Relaxed surfaces of Hf3CSb (Cmcm)

Miller indices refer to the conventional cell with roughly a = 3.5 Å, b = 11.6 Å, c = 8.9 Å. A slab's termination, or an adsorbate's site, needn't be the most stable one. Unless it was free, the lattice is the bulk crystal's, which may come from another functional.

A (100) slab (10 C, 30 Hf and 10 Sb atoms), relaxed in RPBE:
50
Lattice="8.965 0 0 0 11.6843 0 0 0 22.0926" pbc="T T F"
Sb 2.241 2.952 7.141
Sb 6.724 8.733 7.141
Hf 6.724 0.212 7.588
Hf 2.241 11.472 7.588
Hf 4.817 4.434 7.687
Hf 8.631 4.434 7.687
Hf 0.334 7.25 7.687
Hf 4.148 7.25 7.687
C 0 0 7.758
C 4.483 0 7.758
Sb 6.724 2.769 9.08
Sb 2.241 8.916 9.08
Hf 0.418 1.496 9.284
Hf 4.065 1.496 9.284
Hf 2.241 5.256 9.252
Hf 6.724 6.428 9.252
Hf 4.9 10.189 9.284
Hf 8.547 10.189 9.284
C 0 5.842 9.351
C 4.483 5.842 9.351
C 0 0 11.046
C 4.483 0 11.046
Hf 6.724 0.523 11.046
Sb 2.241 2.99 11.046
Hf 4.999 4.391 11.046
Hf 8.448 4.391 11.046
Hf 0.517 7.293 11.046
Hf 3.966 7.293 11.046
Sb 6.724 8.694 11.046
Hf 2.241 11.161 11.046
C 0 5.842 12.742
C 4.483 5.842 12.742
Hf 0.418 1.496 12.808
Hf 4.065 1.496 12.808
Hf 2.241 5.256 12.841
Hf 6.724 6.428 12.841
Hf 4.9 10.189 12.808
Hf 8.547 10.189 12.808
Sb 6.724 2.769 13.013
Sb 2.241 8.916 13.013
C 0 0 14.335
C 4.483 0 14.335
Hf 4.817 4.434 14.405
Hf 8.631 4.434 14.405
Hf 0.334 7.25 14.405
Hf 4.148 7.25 14.405
Hf 6.724 0.212 14.505
Hf 2.241 11.472 14.505
Sb 2.241 2.952 14.951
Sb 6.724 8.733 14.951

A (100) slab with OH added as an adsorbate (10 C, 1 H, 30 Hf, 1 O and 10 Sb atoms), relaxed in RPBE with the first 30 atoms held:
52
Lattice="8.965 0 0 0 11.6843 0 0 0 22.0926" pbc="T T F"
Sb 2.241 2.952 5.891
Sb 6.724 8.733 5.891
Hf 6.724 0.212 6.338
Hf 2.241 11.472 6.338
Hf 4.817 4.434 6.437
Hf 8.631 4.434 6.437
Hf 0.334 7.25 6.437
Hf 4.148 7.25 6.437
C 0 0 6.508
C 4.483 0 6.508
Sb 6.724 2.769 7.83
Sb 2.241 8.916 7.83
Hf 0.418 1.496 8.034
Hf 4.065 1.496 8.034
Hf 2.241 5.256 8.002
Hf 6.724 6.428 8.002
Hf 4.9 10.189 8.034
Hf 8.547 10.189 8.034
C 0 5.842 8.101
C 4.483 5.842 8.101
C 0 0 9.796
C 4.483 0 9.796
Hf 6.724 0.523 9.796
Sb 2.241 2.99 9.796
Hf 4.999 4.391 9.796
Hf 8.448 4.391 9.796
Hf 0.517 7.293 9.796
Hf 3.966 7.293 9.796
Sb 6.724 8.694 9.796
Hf 2.241 11.161 9.796
C 0.011 5.839 11.543
C 4.488 5.845 11.478
Hf 8.536 10.2 11.549
Hf 0.423 1.491 11.553
Hf 4.058 1.497 11.562
Hf 2.243 5.244 11.568
Hf 6.736 6.444 11.584
Hf 4.902 10.183 11.561
Sb 6.717 2.752 11.756
Sb 2.237 8.927 11.76
C 8.962 0.002 13.083
Hf 4.797 4.432 13.13
Hf 4.174 7.258 13.131
C 4.478 11.681 13.082
Hf 8.531 4.44 13.206
Hf 0.421 7.248 13.223
Hf 6.724 0.203 13.264
Hf 2.236 11.478 13.264
Sb 2.205 2.954 13.689
Sb 6.767 8.732 13.693
O 0.106 5.807 14.791
H 0.956 5.552 15.199
